Relaxed structures: Au(001) on MgWO4(010) (wolframite structure)

The metal film is strained to fit the substrate, and the learned potential PET-MAD placed it. DFT then relaxed the substrate's upper half and the film's two nearest planes, with the rest of the film rigid.

The interface (52 Au, 20 Mg, 80 O and 20 W atoms), relaxed in r2SCAN+rVV10:
172
Lattice="-4.8342 -9.3366 0 9.8593 -4.6683 0 0 0 29.6629" pbc="T T F"
O 2.922 -12.786 5.506
O -0.251 -10.532 5.5
O 4.659 -10.532 5.5
O -2.027 -8.118 5.506
O 2.884 -8.118 5.506
O 7.794 -8.118 5.506
O -0.29 -5.864 5.5
O 4.621 -5.864 5.5
O 2.846 -3.45 5.506
O -0.328 -1.196 5.5
Mg -3.593 -9.325 6.029
Mg 1.317 -9.325 6.029
Mg 6.228 -9.325 6.029
Mg 1.279 -4.656 6.029
Mg 6.19 -4.656 6.029
W 3.79 -11.654 6.571
W -1.159 -6.986 6.571
W 3.751 -6.986 6.571
W -1.197 -2.318 6.571
W 3.713 -2.318 6.571
O 5.299 -12.693 7.076
O 2.275 -10.632 7.076
O 0.35 -8.025 7.076
O 5.261 -8.025 7.076
O -2.674 -5.964 7.076
O 2.237 -5.964 7.076
O 7.147 -5.964 7.076
O 0.312 -3.357 7.076
O 5.222 -3.357 7.076
O 2.198 -1.295 7.076
O 2.856 -12.688 8.265
O -0.205 -10.649 8.261
O 4.705 -10.649 8.261
O -2.093 -8.019 8.265
O 2.818 -8.019 8.265
O 7.728 -8.019 8.265
O -0.244 -5.981 8.261
O 4.667 -5.981 8.261
O 2.78 -3.351 8.265
O -0.282 -1.312 8.261
W 1.326 -11.673 8.715
W -3.622 -7.005 8.715
W 1.288 -7.005 8.715
W 6.199 -7.005 8.715
W 1.25 -2.337 8.715
Mg -1.151 -9.337 9.537
Mg 3.759 -9.337 9.537
Mg -1.189 -4.668 9.537
Mg 3.721 -4.668 9.537
Mg 8.632 -4.668 9.537
O 5.501 -12.871 9.819
O 2.055 -10.47 9.819
O 0.552 -8.203 9.819
O 5.463 -8.203 9.819
O -2.893 -5.802 9.819
O 2.017 -5.802 9.819
O 6.928 -5.802 9.819
O 0.514 -3.535 9.819
O 5.425 -3.535 9.819
O 1.979 -1.134 9.819
O 3.044 -12.873 11.207
O -0.397 -10.475 11.198
O 4.509 -10.476 11.2
O -1.899 -8.197 11.195
O 3.002 -8.204 11.204
O 7.923 -8.2 11.206
O -0.43 -5.801 11.205
O 4.47 -5.808 11.197
O 2.968 -3.534 11.201
O -0.473 -1.135 11.211
Mg -3.605 -9.336 11.485
Mg 1.305 -9.341 11.493
Mg 6.216 -9.337 11.479
Mg 1.267 -4.665 11.494
Mg 6.177 -4.675 11.485
W 3.783 -11.675 12.309
W -1.171 -7.001 12.305
W 3.745 -7.008 12.308
W -1.209 -2.334 12.316
W 3.703 -2.335 12.306
O 5.324 -12.682 12.746
O 5.279 -8.022 12.739
O -2.708 -5.984 12.738
O 7.109 -5.995 12.75
O 5.242 -3.357 12.745
O 2.168 -1.314 12.748
O 2.241 -10.667 12.758
O 0.367 -8.016 12.758
O 2.202 -5.989 12.76
O 0.336 -3.339 12.764
O -0.197 -10.646 13.945
O -2.09 -8.024 13.944
O 2.855 -12.718 13.973
O 4.699 -10.64 13.958
O 2.807 -8.042 13.958
O 7.734 -8.033 13.967
O -0.231 -5.958 13.966
O 4.663 -5.98 13.95
O 2.772 -3.363 13.955
O -0.28 -1.292 13.979
W 1.323 -11.696 14.416
W -3.621 -6.991 14.416
W 1.29 -6.994 14.42
W 6.195 -7.011 14.424
W 1.252 -2.318 14.428
Mg -1.137 -9.329 15.044
Mg 3.746 -9.347 15.093
Mg -1.171 -4.653 15.115
Mg 3.716 -4.675 15.066
Mg 8.635 -4.671 15.152
O 5.422 -12.798 15.513
O 2.138 -10.548 15.525
O 5.354 -8.151 15.496
O 0.449 -8.14 15.515
O -2.777 -5.857 15.492
O 2.14 -5.879 15.527
O 7.009 -5.872 15.517
O 0.438 -3.454 15.538
O 5.298 -3.482 15.497
O 2.109 -1.179 15.5
Au 1.811 -10.701 18.025
Au -2.376 -9.584 18.009
Au 4.418 -9.272 18.036
Au 0.192 -8.163 18
Au 7.137 -7.836 18.037
Au 2.989 -6.765 18.002
Au -1.221 -5.609 18.014
Au 5.517 -5.307 18.013
Au 1.382 -4.206 17.999
Au 8.131 -3.88 18.03
Au 3.952 -2.804 18.006
Au -0.233 -1.639 18.017
Au 5.903 -11.75 18.062
Au -0.281 -10.147 19.935
Au 2.314 -8.692 19.94
Au -1.819 -7.624 19.947
Au 0.841 -6.207 19.93
Au 1.907 -2.237 19.943
Au 3.855 -11.22 19.984
Au 6.521 -9.793 19.964
Au -4.438 -9.071 19.976
Au 5.001 -7.282 19.958
Au 7.58 -5.833 19.981
Au 3.433 -4.764 19.955
Au -0.674 -3.674 19.97
Au 6.054 -3.31 19.954
Au 3.327 -13.197 21.922
Au 5.96 -11.76 21.922
Au 1.796 -10.683 21.922
Au -2.368 -9.606 21.922
Au 4.428 -9.247 21.922
Au 0.264 -8.169 21.922
Au 7.06 -7.81 21.922
Au 2.897 -6.733 21.922
Au -1.267 -5.656 21.922
Au 5.529 -5.296 21.922
Au 1.365 -4.219 21.922
Au 3.997 -2.783 21.922
Au -0.166 -1.705 21.922
Au 3.878 -11.222 23.972
Au -0.286 -10.144 23.972
Au 6.51 -9.785 23.972
Au -4.45 -9.067 23.972
Au 2.346 -8.708 23.972
Au -1.818 -7.631 23.972
Au 4.978 -7.271 23.972
Au 0.815 -6.194 23.972
Au 7.611 -5.835 23.972
Au 3.447 -4.758 23.972
Au -0.717 -3.68 23.972
Au 6.079 -3.321 23.972
Au 1.915 -2.244 23.972

The substrate's slab alone (20 Mg, 80 O and 20 W atoms), relaxed in r2SCAN+rVV10:
120
Lattice="-4.8342 -9.3366 0 9.8593 -4.6683 0 0 0 29.6629" pbc="T T F"
O 2.922 -12.786 5.506
O -0.251 -10.532 5.5
O 4.659 -10.532 5.5
O -2.027 -8.118 5.506
O 2.884 -8.118 5.506
O 7.794 -8.118 5.506
O -0.29 -5.864 5.5
O 4.621 -5.864 5.5
O 2.846 -3.45 5.506
O -0.328 -1.196 5.5
Mg -3.593 -9.325 6.029
Mg 1.317 -9.325 6.029
Mg 6.228 -9.325 6.029
Mg 1.279 -4.656 6.029
Mg 6.19 -4.656 6.029
W 3.79 -11.654 6.571
W -1.159 -6.986 6.571
W 3.751 -6.986 6.571
W -1.197 -2.318 6.571
W 3.713 -2.318 6.571
O 5.299 -12.693 7.076
O 2.275 -10.632 7.076
O 0.35 -8.025 7.076
O 5.261 -8.025 7.076
O -2.674 -5.964 7.076
O 2.237 -5.964 7.076
O 7.147 -5.964 7.076
O 0.312 -3.357 7.076
O 5.222 -3.357 7.076
O 2.198 -1.295 7.076
O 2.856 -12.688 8.265
O -0.205 -10.649 8.261
O 4.705 -10.649 8.261
O -2.093 -8.019 8.265
O 2.818 -8.019 8.265
O 7.728 -8.019 8.265
O -0.244 -5.981 8.261
O 4.667 -5.981 8.261
O 2.78 -3.351 8.265
O -0.282 -1.312 8.261
W 1.326 -11.673 8.715
W -3.622 -7.005 8.715
W 1.288 -7.005 8.715
W 6.199 -7.005 8.715
W 1.25 -2.337 8.715
Mg -1.151 -9.337 9.537
Mg 3.759 -9.337 9.537
Mg -1.189 -4.668 9.537
Mg 3.721 -4.668 9.537
Mg 8.632 -4.668 9.537
O 5.501 -12.871 9.819
O 2.055 -10.47 9.819
O 0.552 -8.203 9.819
O 5.463 -8.203 9.819
O -2.893 -5.802 9.819
O 2.017 -5.802 9.819
O 6.928 -5.802 9.819
O 0.514 -3.535 9.819
O 5.425 -3.535 9.819
O 1.979 -1.134 9.819
O 3.046 -12.871 11.195
O -0.4 -10.47 11.195
O 4.511 -10.47 11.195
O -1.903 -8.203 11.195
O 3.008 -8.203 11.195
O 7.918 -8.203 11.195
O -0.438 -5.802 11.195
O 4.473 -5.802 11.195
O 2.97 -3.535 11.195
O -0.476 -1.133 11.195
Mg -3.606 -9.337 11.476
Mg 1.304 -9.337 11.476
Mg 6.215 -9.337 11.476
Mg 1.266 -4.668 11.476
Mg 6.176 -4.668 11.476
W 3.777 -11.669 12.298
W -1.171 -7.001 12.298
W 3.739 -7.001 12.298
W 8.65 -7.001 12.298
W 3.701 -2.333 12.298
O 5.309 -12.692 12.75
O 2.248 -10.652 12.748
O 0.36 -8.023 12.75
O 5.271 -8.023 12.75
O -2.701 -5.984 12.748
O 2.21 -5.984 12.748
O 7.12 -5.984 12.748
O 0.322 -3.355 12.75
O 5.232 -3.355 12.75
O 2.171 -1.316 12.748
O 2.831 -12.705 13.937
O -0.191 -10.645 13.936
O 4.72 -10.645 13.936
O -2.118 -8.037 13.937
O 2.793 -8.037 13.937
O 7.703 -8.037 13.937
O -0.229 -5.976 13.936
O 4.681 -5.976 13.936
O 2.755 -3.369 13.937
O -0.267 -1.308 13.936
W 1.319 -11.679 14.442
W -3.63 -7.011 14.442
W 1.28 -7.011 14.442
W 6.191 -7.011 14.442
W 1.242 -2.343 14.442
Mg -1.157 -9.343 14.98
Mg 3.754 -9.343 14.98
Mg -1.195 -4.675 14.98
Mg 3.716 -4.675 14.98
Mg 8.626 -4.675 14.98
O 5.36 -12.803 15.508
O 2.187 -10.55 15.505
O 0.411 -8.135 15.508
O 5.322 -8.135 15.508
O -2.762 -5.882 15.505
O 2.149 -5.882 15.505
O 7.059 -5.882 15.505
O 0.373 -3.467 15.508
O 5.284 -3.467 15.508
O 2.111 -1.214 15.505

The strained film alone (52 Au atoms), relaxed in r2SCAN+rVV10:
52
Lattice="-4.8342 -9.3366 0 9.8593 -4.6683 0 0 0 29.6629" pbc="T T F"
Au 3.342 -13.204 18.006
Au 5.975 -11.768 18.006
Au 1.811 -10.691 18.006
Au -2.353 -9.613 18.006
Au 4.443 -9.254 18.006
Au 0.279 -8.177 18.006
Au 7.076 -7.818 18.006
Au 2.912 -6.74 18.006
Au -1.252 -5.663 18.006
Au 5.544 -5.304 18.006
Au 1.38 -4.227 18.006
Au 4.013 -2.79 18.006
Au -0.151 -1.713 18.006
Au 3.895 -11.228 19.943
Au -0.269 -10.15 19.943
Au 6.527 -9.791 19.943
Au -4.433 -9.073 19.943
Au 2.363 -8.714 19.943
Au -1.801 -7.637 19.943
Au 4.996 -7.278 19.943
Au 0.832 -6.2 19.943
Au 7.628 -5.841 19.943
Au 3.464 -4.764 19.943
Au -0.7 -3.687 19.943
Au 6.097 -3.328 19.943
Au 1.933 -2.25 19.943
Au 3.35 -13.198 21.905
Au 5.982 -11.762 21.905
Au 1.818 -10.685 21.905
Au -2.346 -9.607 21.905
Au 4.45 -9.248 21.905
Au 0.287 -8.171 21.905
Au 7.083 -7.812 21.905
Au 2.919 -6.735 21.905
Au -1.245 -5.657 21.905
Au 5.551 -5.298 21.905
Au 1.387 -4.221 21.905
Au 4.02 -2.785 21.905
Au -0.144 -1.707 21.905
Au 3.9 -11.223 23.955
Au -0.264 -10.146 23.955
Au 6.532 -9.787 23.955
Au -4.428 -9.069 23.955
Au 2.368 -8.71 23.955
Au -1.795 -7.633 23.955
Au 5.001 -7.273 23.955
Au 0.837 -6.196 23.955
Au 7.633 -5.837 23.955
Au 3.469 -4.76 23.955
Au -0.695 -3.682 23.955
Au 6.102 -3.323 23.955
Au 1.938 -2.246 23.955
